Relaxed point defects in Ti3Ni7 (C2/m)

Each is one defect in a periodic cell, named by the atoms that it adds and removes. Nearby atoms may have rearranged, and its site needn't be the most stable one. Unless it was free, the lattice is the bulk crystal's, which may come from another functional.

One interstitial O atom (Ni56OTi24), relaxed in r2SCAN with the lattice free:
81
Lattice="-13.181 0 -0.0085 14.2964 -7.2208 -4.9866 -28.5928 0 9.9731" pbc="T T T"
Ni 1.995 -5.421 -3.61
Ti 4.777 -5.421 -3.179
Ni -6.03 -5.421 -2.481
O 3.202 -5.421 -2.06
Ti -3.63 -5.421 -1.856
Ti 2.969 -3.503 -1.835
Ni -0.996 -5.421 -1.551
Ni -7.518 -3.592 -1.525
Ni -5.076 -3.615 -0.976
Ni 1.457 -1.8 -0.975
Ni 1.397 -5.421 -0.925
Ni -2.502 -3.615 -0.579
Ni -9.066 -1.798 -0.56
Ni -8.975 -5.421 -0.412
Ti -0.011 -7.219 -0.001
Ti -6.551 -5.421 0.022
Ti -0.011 -3.623 -0.001
Ti -6.582 -1.813 0.007
Ni -10.67 -0.031 0.523
Ni -4.081 -5.421 0.589
Ni -10.686 -3.586 0.58
Ni -4.097 -1.809 0.581
Ni -14.695 -5.421 0.975
Ni -8.077 -3.604 1.004
Ni -14.694 -1.806 0.968
Ni -8.075 -0.01 0.992
Ni -12.214 -5.421 1.547
Ni -5.616 -3.617 1.547
Ni -12.239 -1.791 1.525
Ni -5.625 -0.004 1.544
Ti -16.143 -3.608 1.848
Ti -16.149 -0.005 1.845
Ti -9.562 -5.421 1.875
Ti -9.535 -1.809 1.866
Ni -20.323 -5.421 2.502
Ni -13.753 -3.611 2.477
Ni -20.314 -1.818 2.494
Ni -13.762 -0.013 2.489
Ti -17.926 -5.421 3.13
Ti -11.344 -3.596 3.113
Ti -17.927 -1.809 3.129
Ti -11.327 -0.118 3.151
Ni -15.274 -5.421 3.433
Ni -15.278 -1.808 3.442
Ni -21.844 -3.616 3.463
Ni -21.815 -0.029 3.462
Ni -12.792 -5.421 3.965
Ni -19.383 -3.617 4.008
Ni -12.839 -1.821 4.011
Ni -19.372 -0.006 4.011
Ni -23.388 -5.421 4.394
Ni -16.803 -3.614 4.399
Ni -23.363 -1.823 4.427
Ni -16.798 -0.006 4.407
Ti -14.318 -7.219 4.968
Ti -20.898 -5.421 4.994
Ti -14.318 -3.623 4.968
Ti -20.879 -1.808 4.993
Ni -24.966 -3.59 5.509
Ni -18.403 -5.421 5.567
Ni -18.393 -1.812 5.567
Ni -24.983 -0.035 5.567
Ni -29.017 -5.421 5.952
Ni -22.372 -3.611 5.979
Ni -28.99 -1.815 5.955
Ni -22.374 -0.017 5.99
Ni -19.922 -3.617 6.531
Ni -26.535 -1.83 6.512
Ni -19.913 -0.005 6.533
Ti -30.445 -3.616 6.832
Ti -30.439 -0.013 6.835
Ti -23.831 -1.813 6.853
Ni -28.058 -3.608 7.476
Ni -34.61 -1.804 7.481
Ni -28.05 -0.01 7.464
Ti -32.223 -1.812 8.116
Ti -25.641 -0.025 8.099
Ni -29.575 -1.813 8.429
Ni -36.14 -0.005 8.449
Ni -33.68 -0.004 8.995
Ni -31.099 -0.007 9.386
